Relaxed surfaces of CrTe2 (P-3m1)

Miller indices refer to the conventional cell with roughly a = 3.9 Å, c = 5.9 Å. A slab's termination, or an adsorbate's site, needn't be the most stable one. Unless it was free, the lattice is the bulk crystal's, which may come from another functional.

A (0001) slab (3 Cr and 6 Te atoms, net moment 7.8 μB), relaxed in r2SCAN+rVV10:
9
Lattice="3.8385 0 0 -1.9192 3.3242 0 0 0 29.5726" pbc="T T F"
Te 1.919 1.108 7.118
Cr 0 0 8.69
Te 0 2.216 10.244
Te 1.919 1.108 13.253
Cr 0 0 14.786
Te 0 2.216 16.32
Te 1.919 1.108 19.329
Cr 0 0 20.883
Te 0 2.216 22.455
